Relaxed point defects in HgCdTe2 (I-42d)

Each is one defect in a periodic cell, named by the atoms that it adds and removes. Nearby atoms may have rearranged, and its site needn't be the most stable one. Unless it was free, the lattice is the bulk crystal's, which may come from another functional.

One Te vacancy (Cd12Hg12Te23, charge +2), relaxed in r2SCAN:
47
Lattice="3.2809 -9.8428 -6.5709 3.2809 9.8428 -6.5709 9.8428 -3.2809 6.5709" pbc="T T T"
Hg 6.59 -3.328 -9.923
Cd 10.236 -0.405 -9.425
Hg 6.171 3.696 -9.429
Te 4.86 -4.878 -8.25
Te 8.146 -1.7 -8.175
Te 4.883 1.592 -8.192
Cd 6.956 -6.154 -6.992
Hg 3.308 -3.171 -6.554
Cd 6.59 0.033 -6.556
Hg 9.858 -3.316 -6.524
Cd 13.102 -0.023 -6.529
Hg 9.814 3.254 -6.496
Cd 6.532 6.539 -6.525
Te 8.213 -4.937 -4.855
Te 14.737 -4.937 -4.898
Te 4.935 -1.59 -4.927
Te 11.455 -1.625 -4.921
Te 8.206 1.617 -4.907
Te 4.931 4.87 -4.936
Hg 9.924 -6.605 -3.295
Cd 13.076 -3.255 -3.318
Cd 6.541 -3.234 -3.324
Hg 3.246 0.06 -3.342
Cd 6.593 3.266 -3.286
Hg 9.808 6.54 -3.34
Hg 9.843 0.008 -3.233
Te 11.433 -11.438 -1.697
Te 11.486 -4.912 -1.661
Te 1.692 -1.695 -1.709
Te 8.191 -1.659 -1.658
Te 4.956 1.591 -1.666
Te 11.495 1.668 -1.658
Te 8.241 -8.16 -1.6
Te 4.978 -4.87 -1.6
Te 8.198 4.923 -1.642
Hg 12.724 6.15 -0.445
Cd 9.822 -3.299 -0.039
Hg 6.652 0.017 0.012
Hg 13.076 0.011 -0.005
Cd 9.838 3.276 -0.018
Te 11.501 -8.187 1.573
Te 8.204 -4.916 1.622
Te 11.448 -1.655 1.592
Te 4.917 -1.625 1.582
Te 8.249 1.628 1.643
Cd 9.833 -6.577 3.216
Cd 9.88 -0.036 3.251

One Te vacancy (Cd12Hg12Te23, charge -2), relaxed in r2SCAN:
47
Lattice="3.2809 -9.8428 -6.5709 3.2809 9.8428 -6.5709 9.8428 -3.2809 6.5709" pbc="T T T"
Hg 6.38 -3.166 -10.056
Hg 7.779 1.871 -9.973
Cd 9.843 -0.059 -9.615
Te 4.964 1.688 -8.367
Te 4.798 -4.814 -8.309
Te 8.095 -1.746 -8.167
Cd 6.522 -6.486 -6.824
Hg 4.507 -8.463 -6.553
Cd 6.431 0.031 -6.627
Hg 9.774 -3.364 -6.507
Te 14.854 -4.676 -5.132
Te 4.864 -1.681 -4.974
Te 8.175 1.629 -4.997
Te 4.875 4.938 -4.965
Te 8.039 -5.034 -4.911
Te 11.444 -1.684 -4.916
Cd 6.561 3.298 -3.371
Hg 9.791 -6.639 -3.271
Cd 13.165 -3.359 -3.288
Hg 3.145 -0.183 -3.276
Hg 9.796 -0.006 -3.292
Cd 6.395 -3.345 -3.229
Te 4.709 -5.043 -1.763
Te 4.898 1.63 -1.76
Te 11.402 -4.911 -1.655
Te 8.103 -1.667 -1.657
Te 11.445 1.656 -1.652
Te 8.162 4.908 -1.654
Te 11.53 -11.518 -1.488
Te 8.186 -8.18 -1.506
Te 1.464 -1.547 -1.513
Cd 3.208 -3.277 -0.132
Hg 13.153 -0.073 -0.092
Hg 6.459 -6.328 -0.013
Cd 9.775 -3.266 0.022
Hg 6.474 0.025 0.004
Cd 9.922 -9.797 0.1
Hg 12.874 -6.652 0.093
Cd 9.902 3.372 0.053
Te 11.451 -1.633 1.641
Te 8.187 1.655 1.599
Te 8.165 -4.879 1.732
Te 4.776 -1.591 1.651
Te 11.607 -8.38 1.867
Cd 9.929 -6.588 3.275
Cd 9.727 -0.053 3.311
Hg 6.538 -3.121 3.386

One Te vacancy (Cd12Hg12Te23, charge +1, atomic moments summing to 0.6 μB), relaxed in r2SCAN:
47
Lattice="3.2809 -9.8428 -6.5709 3.2809 9.8428 -6.5709 9.8428 -3.2809 6.5709" pbc="T T T"
Hg 6.555 -3.348 -9.906
Cd 10.275 -0.414 -9.422
Hg 6.167 3.713 -9.437
Te 4.846 -4.92 -8.207
Te 8.167 -1.68 -8.194
Te 4.896 1.597 -8.202
Cd 6.941 -6.177 -6.951
Cd 6.621 0.049 -6.573
Hg 9.856 -3.31 -6.541
Hg 3.319 -3.171 -6.545
Cd 13.081 -0.029 -6.535
Hg 9.809 3.245 -6.518
Cd 6.526 6.518 -6.537
Te 4.975 -1.571 -4.954
Te 8.225 -4.919 -4.855
Te 14.732 -4.941 -4.867
Te 11.457 -1.634 -4.907
Te 8.203 1.624 -4.88
Te 4.928 4.865 -4.925
Hg 3.237 0.027 -3.357
Hg 9.929 -6.62 -3.307
Cd 13.07 -3.275 -3.303
Cd 6.535 -3.23 -3.333
Cd 6.571 3.254 -3.269
Hg 9.832 -0.003 -3.225
Te 11.413 -11.391 -1.704
Te 1.722 -1.697 -1.699
Te 11.51 1.684 -1.676
Te 8.25 -8.152 -1.604
Te 4.983 -4.863 -1.612
Te 11.475 -4.917 -1.636
Te 8.182 -1.672 -1.638
Te 4.933 1.581 -1.649
Te 8.199 4.925 -1.649
Hg 12.652 6.1 -0.513
Cd 9.823 -3.297 -0.018
Hg 6.654 0.031 0.02
Hg 13.076 0.017 -0.018
Cd 9.863 3.297 -0.032
Te 11.48 -8.185 1.569
Te 8.202 -4.907 1.639
Te 4.918 -1.639 1.569
Te 11.46 -1.634 1.596
Te 8.285 1.651 1.617
Cd 9.852 -6.552 3.22
Hg 6.534 -3.288 3.237
Cd 9.867 -0.035 3.245

One interstitial Te atom (Cd12Hg12Te25, charge -2), loosely relaxed in r2SCAN:
49
Lattice="3.2809 -9.8428 -6.5709 3.2809 9.8428 -6.5709 9.8428 -3.2809 6.5709" pbc="T T T"
Cd 9.797 -0.002 -9.882
Te 8.011 -1.651 -8.411
Te 4.999 -4.849 -8.248
Te 4.761 1.785 -8.219
Hg 9.59 -3.234 -6.785
Cd 6.306 -0.062 -6.778
Cd 6.644 -6.545 -6.688
Hg 3.328 -3.352 -6.539
Hg 16.251 -3.188 -6.545
Hg 9.749 3.28 -6.546
Cd 6.495 6.407 -6.447
Hg 3.839 3.181 -6.018
Te 8.269 1.233 -5.271
Te 11.455 -1.71 -5.21
Te 4.985 -8.144 -5.009
Te 8.189 -4.903 -4.95
Te 4.845 -1.612 -4.894
Te 5.805 4.523 -4.498
Te 14.79 -4.286 -4.439
Hg 3.532 6.363 -3.692
Hg 9.903 -0.36 -3.423
Hg 3.295 -6.595 -3.322
Hg 9.831 -6.577 -3.301
Cd 6.528 -3.276 -3.334
Cd 12.896 3.217 -3.33
Hg 9.773 6.563 -3.236
Cd 12.739 -3.026 -3.137
Hg 3.125 -0.139 -3.006
Cd 7.54 2.807 -3.046
Te 10.626 1.991 -2.241
Te 11.511 -11.384 -1.758
Te 5.046 1.677 -1.764
Te 8.155 -8.186 -1.684
Te 4.889 -4.903 -1.691
Te 11.409 -4.933 -1.563
Te 8.142 -1.671 -1.637
Te 1.471 -1.8 -1.502
Te 8.305 5.003 -1.377
Cd 9.865 -9.788 -0.086
Cd 9.843 -3.19 0.037
Hg 6.501 0.084 0.017
Te 12.393 2.364 0.393
Cd 9.937 3.776 0.604
Te 8.132 -4.824 1.568
Te 4.894 -1.634 1.625
Te 8.239 1.7 1.641
Te 11.405 -8.201 1.672
Te 11.569 -1.703 1.73
Cd 9.969 0.088 3.233

One interstitial Te atom (Cd12Hg12Te25, charge -1, atomic moments summing to 0.6 μB), loosely relaxed in r2SCAN:
49
Lattice="3.2809 -9.8428 -6.5709 3.2809 9.8428 -6.5709 9.8428 -3.2809 6.5709" pbc="T T T"
Hg 6.53 -3.424 -10.183
Cd 9.797 -0.028 -9.793
Te 8.088 -1.693 -8.293
Te 4.987 -4.903 -8.219
Te 4.92 1.724 -8.13
Hg 9.762 -3.276 -6.739
Cd 6.588 -6.538 -6.552
Hg 3.362 -3.282 -6.571
Cd 6.542 -0.04 -6.644
Cd 6.568 6.493 -6.524
Hg 3.593 3.037 -6.094
Te 11.542 -1.741 -5.069
Te 8.219 1.55 -5.047
Te 4.966 -8.195 -4.919
Te 8.223 -4.889 -4.926
Te 4.933 -1.6 -4.903
Te 14.805 -4.483 -4.611
Te 5.386 4.774 -4.634
Hg 9.816 -0.313 -3.485
Hg 3.315 -6.571 -3.27
Cd 6.576 -3.261 -3.313
Hg 9.78 -6.56 -3.243
Hg 9.812 6.543 -3.239
Cd 12.974 -3.085 -3.07
Hg 3.229 -0.191 -3.079
Cd 6.903 3.036 -3.056
Te 10.828 2.098 -2.484
Te 11.49 -11.435 -1.687
Te 4.936 -4.877 -1.675
Te 8.162 -8.204 -1.606
Te 11.464 -4.926 -1.594
Te 1.529 -1.788 -1.578
Te 8.167 -1.606 -1.639
Te 4.92 1.618 -1.612
Te 8.309 4.904 -1.466
Cd 9.894 -3.162 -0.061
Te 12.234 2.21 -0.071
Hg 13.1 -13.058 -0.024
Cd 9.857 -9.824 -0.022
Hg 6.538 -6.503 0.023
Hg 6.517 0.018 0.069
Cd 9.822 3.598 0.541
Te 8.186 -4.732 1.505
Te 11.532 -8.236 1.607
Te 4.887 -1.648 1.689
Te 8.178 1.644 1.735
Te 11.503 -1.759 1.803
Cd 9.83 -6.513 3.001
Cd 9.909 0.037 3.303

Hg in place of one Te atom (Cd12Hg13Te23, charge +2), loosely relaxed in r2SCAN:
48
Lattice="3.2809 -9.8428 -6.5709 3.2809 9.8428 -6.5709 9.8428 -3.2809 6.5709" pbc="T T T"
Hg 6.6 -3.334 -9.891
Cd 10.029 -0.25 -9.594
Hg 6.224 3.592 -9.5
Te 4.853 -4.904 -8.222
Te 4.866 1.579 -8.162
Te 8.163 -1.721 -8.143
Cd 6.881 -6.217 -6.909
Cd 13.07 -0.005 -6.553
Cd 6.562 6.53 -6.557
Hg 9.892 -3.343 -6.477
Hg 3.314 -3.158 -6.546
Cd 6.589 0.012 -6.542
Hg 9.839 3.253 -6.48
Te 14.735 -4.945 -4.88
Te 4.93 -1.59 -4.904
Te 11.458 -1.61 -4.906
Te 8.196 1.627 -4.903
Te 4.947 4.885 -4.931
Te 8.192 -4.964 -4.837
Hg 4.583 -8.563 -4.542
Hg 9.922 -6.629 -3.276
Cd 13.065 -3.26 -3.301
Cd 6.537 -3.244 -3.312
Hg 3.237 0.078 -3.338
Cd 6.574 3.255 -3.27
Hg 9.78 6.563 -3.341
Hg 9.816 0.01 -3.22
Te 11.436 -11.425 -1.68
Te 11.475 -4.917 -1.653
Te 1.699 -1.672 -1.683
Te 11.506 1.671 -1.67
Te 8.188 -8.175 -1.638
Te 4.98 -4.921 -1.624
Te 8.179 -1.664 -1.645
Te 4.928 1.593 -1.631
Te 8.198 4.92 -1.642
Hg 12.769 6.214 -0.379
Cd 9.819 -3.3 -0.032
Hg 6.658 0.025 0.026
Hg 13.066 0.05 0.021
Cd 9.851 3.278 -0.036
Te 11.508 -8.209 1.568
Te 4.89 -1.596 1.58
Te 11.443 -1.644 1.589
Te 8.261 1.642 1.639
Te 8.209 -4.904 1.651
Cd 9.858 -6.574 3.228
Cd 9.874 -0.032 3.255

Hg in place of one Te atom (Cd12Hg13Te23, charge -2), relaxed in r2SCAN:
48
Lattice="3.2809 -9.8428 -6.5709 3.2809 9.8428 -6.5709 9.8428 -3.2809 6.5709" pbc="T T T"
Hg 7.36 0.753 -10.512
Hg 6.419 -3.146 -10.033
Cd 9.882 -0.265 -9.567
Te 4.777 -4.79 -8.359
Te 5.031 1.667 -8.334
Te 8.138 -1.861 -8.046
Hg 4.515 -8.678 -6.908
Cd 6.318 -6.47 -6.652
Cd 6.452 -0.029 -6.591
Hg 3.336 3.122 -6.619
Cd 6.452 6.551 -6.629
Hg 9.744 3.386 -6.493
Hg 9.943 -3.394 -6.393
Te 14.826 -4.688 -5.102
Te 8.128 -4.972 -4.921
Te 4.871 -1.728 -4.933
Te 11.514 -1.633 -4.866
Te 8.143 1.59 -4.917
Te 4.861 4.898 -4.923
Hg 4.622 -6.175 -4.416
Hg 9.791 -6.603 -3.295
Cd 13.154 3.18 -3.319
Cd 6.514 3.263 -3.293
Cd 13.175 -3.354 -3.217
Cd 6.491 -3.335 -3.189
Hg 3.206 -0.19 -3.218
Hg 9.82 -0.004 -3.239
Hg 9.788 6.645 -3.234
Te 4.809 1.69 -1.652
Te 11.468 -11.566 -1.556
Te 8.096 -8.191 -1.613
Te 4.809 -4.956 -1.593
Te 11.38 -4.904 -1.634
Te 1.468 -1.682 -1.592
Te 8.129 -1.632 -1.599
Te 11.481 1.611 -1.592
Te 8.185 4.864 -1.646
Cd 9.83 -9.83 -0.053
Hg 6.459 0.083 -0.009
Hg 12.898 -6.657 0.057
Cd 9.778 -3.265 0.062
Cd 9.915 3.339 0.055
Te 4.813 -1.629 1.628
Te 8.189 1.655 1.614
Te 11.478 -8.403 1.735
Te 8.177 -4.931 1.724
Te 11.461 -1.67 1.697
Cd 9.709 -0.065 3.318

Hg in place of one Te atom (Cd12Hg13Te23, charge -4), relaxed in r2SCAN:
48
Lattice="3.2809 -9.8428 -6.5709 3.2809 9.8428 -6.5709 9.8428 -3.2809 6.5709" pbc="T T T"
Hg 6.165 1.415 -11.494
Hg 6.356 -3.186 -9.925
Cd 9.546 0.096 -9.855
Te 4.8 -4.879 -8.255
Te 4.97 1.731 -8.295
Te 8.123 -1.714 -8.165
Cd 6.444 0.021 -6.632
Hg 3.292 3.154 -6.589
Cd 6.24 -6.651 -6.531
Hg 9.854 -3.273 -6.481
Hg 5.472 -9.373 -6.006
Te 14.683 -4.862 -5.079
Te 8.122 -4.935 -4.986
Te 8.172 1.625 -4.977
Te 4.892 -1.659 -4.925
Te 11.545 -1.578 -4.911
Te 4.842 4.952 -4.937
Hg 5.271 -7.093 -3.872
Cd 6.562 3.326 -3.351
Hg 9.845 0.018 -3.279
Hg 9.661 -6.567 -3.228
Cd 6.49 -3.351 -3.222
Cd 13.17 -3.301 -3.249
Hg 3.19 -0.127 -3.198
Te 4.773 -4.959 -1.653
Te 11.412 -4.895 -1.657
Te 4.875 1.726 -1.729
Te 8.181 4.945 -1.685
Te 1.422 -1.63 -1.615
Te 8.122 -1.611 -1.631
Te 11.451 1.661 -1.607
Te 11.58 -11.613 -1.488
Te 8.169 -8.288 -1.548
Cd 3.194 -3.222 -0.078
Cd 10.01 -9.777 0.002
Hg 6.511 -6.445 -0.029
Cd 9.792 -3.248 0.009
Hg 6.346 0.011 0.024
Cd 9.737 3.275 0.034
Hg 12.938 -6.611 0.08
Te 8.239 -4.963 1.653
Te 4.839 -1.692 1.727
Te 11.404 -1.635 1.702
Te 8.078 1.621 1.656
Te 11.64 -8.348 1.82
Cd 9.917 -6.671 3.211
Hg 6.676 -3.147 3.298
Cd 9.67 -0.038 3.364

Hg in place of one Te atom (Cd12Hg13Te23, charge +1, atomic moments summing to 0.5 μB), loosely relaxed in r2SCAN:
48
Lattice="3.2809 -9.8428 -6.5709 3.2809 9.8428 -6.5709 9.8428 -3.2809 6.5709" pbc="T T T"
Hg 6.461 -3.28 -9.952
Cd 9.96 -0.112 -9.59
Hg 6.382 3.498 -9.502
Te 4.831 -4.945 -8.232
Te 8.147 -1.733 -8.199
Te 4.855 1.562 -8.2
Cd 6.844 -6.271 -6.894
Hg 3.433 -9.671 -6.621
Cd 13.125 -0.06 -6.581
Cd 6.578 -0.017 -6.592
Cd 6.52 6.566 -6.577
Hg 9.875 -3.33 -6.522
Hg 3.286 -3.235 -6.516
Hg 9.858 3.261 -6.473
Te 14.749 -4.897 -5.009
Te 8.187 -4.971 -4.851
Te 4.93 -1.613 -4.927
Te 11.463 -1.642 -4.919
Te 8.179 1.606 -4.93
Te 4.921 4.912 -4.926
Hg 4.771 -8.334 -4.516
Hg 9.934 -6.632 -3.27
Cd 13.09 -3.348 -3.346
Cd 6.539 -3.249 -3.316
Hg 3.168 -0.043 -3.313
Cd 6.534 3.232 -3.304
Hg 9.749 6.579 -3.334
Hg 9.807 -0.022 -3.249
Te 11.406 -11.495 -1.713
Te 1.618 -1.724 -1.689
Te 4.891 1.559 -1.664
Te 11.48 1.635 -1.676
Te 8.159 4.89 -1.678
Te 8.24 -8.172 -1.579
Te 4.999 -4.877 -1.571
Te 11.476 -4.925 -1.621
Te 8.162 -1.661 -1.628
Cd 9.846 3.289 -0.055
Cd 9.809 -3.294 -0.009
Hg 13.088 0.034 0.019
Hg 6.574 -0.003 0.054
Te 11.529 -8.29 1.613
Te 4.809 -1.578 1.62
Te 11.453 -1.644 1.613
Te 8.239 1.641 1.603
Te 8.207 -4.909 1.673
Cd 9.852 -6.623 3.223
Cd 9.794 -0.063 3.26

Hg in place of one Te atom (Cd12Hg13Te23, charge -1, atomic moments summing to 0.6 μB), relaxed in r2SCAN:
48
Lattice="3.2809 -9.8428 -6.5709 3.2809 9.8428 -6.5709 9.8428 -3.2809 6.5709" pbc="T T T"
Hg 7.334 0.661 -10.368
Hg 6.416 -3.179 -10.012
Cd 9.934 -0.324 -9.548
Te 4.798 -4.823 -8.327
Te 5.015 1.701 -8.341
Te 8.129 -1.866 -8.038
Hg 4.409 -8.702 -6.798
Cd 6.285 -6.547 -6.613
Cd 6.45 0.007 -6.611
Cd 13.128 -0.031 -6.57
Hg 3.32 3.155 -6.616
Cd 6.48 6.534 -6.622
Hg 9.731 3.345 -6.544
Hg 9.869 -3.443 -6.399
Te 14.851 -4.698 -5.083
Te 4.884 -1.707 -4.962
Te 8.045 -5.032 -4.899
Te 11.479 -1.675 -4.876
Te 8.132 1.612 -4.925
Te 4.873 4.905 -4.932
Hg 4.39 -6.285 -4.398
Hg 9.773 -6.621 -3.285
Hg 3.253 -0.124 -3.291
Hg 9.839 0.023 -3.281
Cd 6.516 3.282 -3.277
Cd 13.162 3.26 -3.251
Cd 6.52 -3.269 -3.206
Cd 13.181 -3.338 -3.231
Hg 9.841 6.585 -3.234
Te 4.831 -4.975 -1.707
Te 11.369 -4.887 -1.671
Te 11.507 -11.551 -1.554
Te 8.13 -8.235 -1.592
Te 1.558 -1.588 -1.567
Te 8.149 -1.597 -1.612
Te 11.491 1.636 -1.61
Te 4.804 1.696 -1.637
Te 8.191 4.88 -1.627
Hg 12.924 -6.588 -0.013
Cd 9.781 -3.254 0.043
Hg 6.476 0.09 -0.002
Cd 9.926 3.347 0.055
Te 4.865 -1.661 1.622
Te 8.191 1.676 1.613
Te 11.499 -8.317 1.712
Te 8.187 -4.953 1.674
Te 11.453 -1.649 1.676
Cd 9.716 -0.035 3.298

Hg in place of one Te atom (Cd12Hg13Te23, charge -3, atomic moments summing to 0.5 μB), relaxed in r2SCAN:
48
Lattice="3.2809 -9.8428 -6.5709 3.2809 9.8428 -6.5709 9.8428 -3.2809 6.5709" pbc="T T T"
Hg 6.194 1.375 -11.465
Hg 6.36 -3.239 -9.903
Cd 9.707 0.092 -9.879
Te 4.94 1.745 -8.304
Te 4.816 -4.935 -8.184
Te 8.115 -1.635 -8.238
Hg 9.845 -3.218 -6.565
Cd 6.415 0.039 -6.64
Cd 6.457 -6.598 -6.546
Te 8.162 -4.879 -4.955
Te 14.689 -4.888 -5.029
Te 8.163 1.62 -4.986
Te 4.886 -1.668 -4.942
Te 11.508 -1.608 -4.902
Te 4.832 4.94 -4.937
Hg 5.296 -7.084 -3.84
Cd 13.161 3.162 -3.363
Cd 6.567 3.328 -3.372
Hg 9.718 -6.572 -3.254
Hg 9.828 0.026 -3.28
Cd 6.469 -3.32 -3.205
Cd 13.151 -3.319 -3.226
Hg 3.169 -0.156 -3.226
Te 4.909 1.689 -1.759
Te 4.753 -4.94 -1.66
Te 8.17 4.928 -1.669
Te 8.162 -8.229 -1.55
Te 11.407 -4.914 -1.624
Te 1.394 -1.632 -1.624
Te 8.142 -1.628 -1.629
Te 11.436 1.653 -1.605
Te 11.537 -11.603 -1.475
Cd 3.144 -3.23 -0.092
Cd 9.946 -9.793 0.012
Hg 6.473 -6.415 -0.013
Cd 9.782 -3.268 0.036
Hg 13.107 -0.13 -0.015
Hg 6.405 0.009 0.005
Hg 12.916 -6.637 0.108
Cd 9.754 3.272 0.052
Hg 2.217 0.55 0.438
Te 8.19 -4.941 1.684
Te 4.83 -1.681 1.679
Te 11.398 -1.643 1.711
Te 8.104 1.603 1.669
Te 11.596 -8.38 1.822
Hg 6.624 -3.151 3.343
Cd 9.682 -0.063 3.388

Cd in place of one Te atom (Cd13Hg12Te23, charge +2), relaxed in r2SCAN:
48
Lattice="3.2809 -9.8428 -6.5709 3.2809 9.8428 -6.5709 9.8428 -3.2809 6.5709" pbc="T T T"
Cd 7.485 1.012 -10.872
Hg 6.6 -3.307 -9.875
Cd 9.973 -0.201 -9.642
Hg 6.298 3.514 -9.562
Te 4.857 -4.885 -8.237
Te 8.179 -1.717 -8.128
Te 4.852 1.591 -8.144
Cd 6.938 -6.17 -6.965
Hg 9.911 -3.339 -6.469
Hg 3.3 -3.19 -6.533
Cd 6.573 0.001 -6.543
Cd 13.085 -0.022 -6.549
Hg 9.844 3.251 -6.514
Cd 6.552 6.538 -6.543
Te 14.722 -4.948 -4.879
Te 4.919 -1.605 -4.901
Te 11.471 -1.616 -4.892
Te 8.203 1.619 -4.921
Te 4.936 4.898 -4.921
Te 8.206 -4.939 -4.842
Hg 9.896 -6.624 -3.275
Cd 13.063 -3.271 -3.273
Cd 6.531 -3.249 -3.299
Hg 3.242 0.053 -3.309
Cd 6.59 3.257 -3.296
Hg 9.785 6.551 -3.338
Hg 9.803 -0.003 -3.233
Te 11.435 -11.45 -1.68
Te 1.674 -1.679 -1.672
Te 4.957 1.597 -1.656
Te 11.486 1.656 -1.665
Te 8.198 -8.199 -1.632
Te 4.959 -4.916 -1.616
Te 11.467 -4.934 -1.637
Te 8.175 -1.665 -1.633
Te 8.194 4.919 -1.646
Hg 12.823 6.269 -0.308
Cd 9.814 -3.306 -0.022
Hg 6.642 0.023 0.036
Cd 9.83 3.266 -0.043
Hg 13.048 0.062 0.05
Te 11.498 -8.217 1.593
Te 8.2 -4.922 1.646
Te 11.45 -1.663 1.61
Te 4.891 -1.602 1.598
Te 8.256 1.637 1.655
Cd 9.845 -6.582 3.242
Cd 9.875 -0.043 3.267

Cd in place of one Te atom (Cd13Hg12Te23, charge -2), relaxed in r2SCAN:
48
Lattice="3.2809 -9.8428 -6.5709 3.2809 9.8428 -6.5709 9.8428 -3.2809 6.5709" pbc="T T T"
Cd 7.053 0.745 -10.474
Hg 6.445 -3.165 -9.94
Cd 9.65 -0.064 -9.746
Te 4.776 -4.836 -8.341
Te 5.015 1.63 -8.323
Te 8.173 -1.829 -8.043
Hg 4.481 -8.764 -6.778
Cd 6.312 -6.537 -6.667
Cd 6.46 -0.054 -6.572
Hg 3.313 3.196 -6.598
Cd 6.479 6.593 -6.61
Hg 9.901 -3.403 -6.373
Te 14.834 -4.704 -5.033
Te 8.102 -4.999 -4.916
Te 4.876 -1.744 -4.919
Te 11.514 -1.644 -4.869
Te 8.144 1.601 -4.927
Te 4.878 4.919 -4.914
Hg 4.74 -6.341 -4.317
Hg 9.751 -6.618 -3.262
Hg 9.809 -0.007 -3.263
Cd 6.518 3.26 -3.286
Cd 13.113 -3.369 -3.194
Cd 6.491 -3.35 -3.169
Hg 3.21 -0.197 -3.213
Hg 9.757 6.671 -3.233
Te 11.486 -11.572 -1.575
Te 8.073 -8.239 -1.624
Te 4.804 -4.955 -1.57
Te 11.374 -4.951 -1.603
Te 1.467 -1.696 -1.605
Te 8.138 -1.637 -1.596
Te 11.482 1.625 -1.622
Te 4.82 1.661 -1.647
Te 8.178 4.878 -1.635
Cd 9.844 -9.841 -0.067
Hg 6.511 -6.461 0.049
Hg 6.481 0.063 0.025
Cd 9.921 3.35 0.031
Hg 12.921 -6.693 0.092
Cd 9.773 -3.286 0.064
Te 8.198 1.684 1.617
Te 11.518 -8.464 1.748
Te 8.174 -4.929 1.74
Te 11.479 -1.681 1.676
Te 4.782 -1.573 1.668
Cd 9.909 -6.684 3.211
Cd 9.715 -0.073 3.28

Cd in place of one Te atom (Cd13Hg12Te23, charge -4), loosely relaxed in r2SCAN:
48
Lattice="3.2809 -9.8428 -6.5709 3.2809 9.8428 -6.5709 9.8428 -3.2809 6.5709" pbc="T T T"
Cd 7.042 0.964 -10.398
Hg 6.276 -3.152 -9.746
Te 8.27 -1.533 -8.347
Te 4.985 1.68 -8.278
Te 5.005 -5.057 -8.13
Hg 4.144 -8.762 -6.686
Cd 6.51 -0.075 -6.629
Cd 6.481 6.526 -6.627
Hg 9.625 -3.225 -6.54
Cd 13.095 -0.008 -6.544
Hg 3.3 3.174 -6.54
Cd 6.675 -7.601 -5.838
Te 8.11 -5.016 -4.976
Te 14.774 -4.793 -5.044
Te 4.924 -1.78 -4.969
Te 8.157 1.615 -4.96
Te 11.461 -1.685 -4.89
Te 4.811 4.971 -4.877
Hg 4.507 -6.159 -4.609
Cd 6.603 -9.375 -3.7
Hg 9.856 0.039 -3.287
Cd 6.517 3.299 -3.342
Cd 13.089 3.262 -3.273
Hg 9.763 -6.492 -3.234
Cd 6.526 -3.415 -3.206
Cd 13.156 -3.332 -3.236
Hg 3.289 -0.223 -3.232
Hg 9.721 6.604 -3.225
Te 8.23 -1.707 -1.653
Te 4.924 1.594 -1.716
Te 11.383 -11.495 -1.638
Te 8.185 -8.201 -1.567
Te 4.8 -4.992 -1.62
Te 11.489 -4.936 -1.575
Te 1.512 -1.66 -1.594
Te 11.433 1.656 -1.562
Te 8.104 4.897 -1.609
Hg 13.008 -6.841 -0.003
Hg 6.541 -6.464 -0.013
Hg 6.501 -0.089 -0.043
Cd 9.848 -3.29 0.08
Cd 9.788 3.333 0.09
Te 4.836 -1.69 1.625
Te 8.127 1.625 1.642
Te 8.161 -4.895 1.708
Te 11.371 -8.318 1.782
Te 11.45 -1.671 1.762
Cd 9.763 0.054 3.373

Cd in place of one Te atom (Cd13Hg12Te23, charge +1, atomic moments summing to 0.5 μB), relaxed in r2SCAN:
48
Lattice="3.2809 -9.8428 -6.5709 3.2809 9.8428 -6.5709 9.8428 -3.2809 6.5709" pbc="T T T"
Hg 6.471 -3.269 -9.932
Cd 9.961 -0.136 -9.601
Hg 6.466 3.416 -9.574
Te 4.831 -4.917 -8.244
Te 8.144 -1.724 -8.179
Te 4.838 1.581 -8.181
Cd 6.91 -6.192 -6.955
Cd 13.123 -0.057 -6.564
Cd 6.551 -0.006 -6.58
Cd 6.489 6.561 -6.566
Hg 3.27 -3.259 -6.502
Hg 9.887 -3.319 -6.515
Hg 9.843 3.269 -6.498
Te 14.712 -4.92 -4.985
Te 4.92 -1.627 -4.919
Te 11.471 -1.643 -4.899
Te 8.184 1.606 -4.936
Te 4.9 4.908 -4.916
Te 8.203 -4.945 -4.848
Cd 4.51 -8.541 -4.42
Hg 9.914 -6.625 -3.269
Cd 6.536 -3.25 -3.292
Cd 13.083 -3.349 -3.303
Hg 3.195 -0.037 -3.306
Hg 9.802 -0.021 -3.257
Cd 6.546 3.242 -3.317
Cd 13.114 3.223 -3.33
Hg 9.768 6.568 -3.311
Te 11.431 -11.515 -1.67
Te 1.609 -1.708 -1.687
Te 4.914 1.575 -1.674
Te 11.466 1.632 -1.667
Te 8.16 4.891 -1.666
Te 8.229 -8.183 -1.585
Te 4.971 -4.867 -1.561
Te 11.465 -4.939 -1.609
Te 8.168 -1.661 -1.62
Cd 9.806 -3.304 0.003
Hg 6.563 -0.01 0.045
Hg 13.069 0.028 0.03
Hg 0.099 0.074 -0.034
Cd 9.821 3.265 -0.045
Te 11.515 -8.285 1.648
Te 11.445 -1.662 1.628
Te 4.828 -1.606 1.628
Te 8.221 1.62 1.625
Te 8.192 -4.921 1.674
Cd 9.795 -0.072 3.273
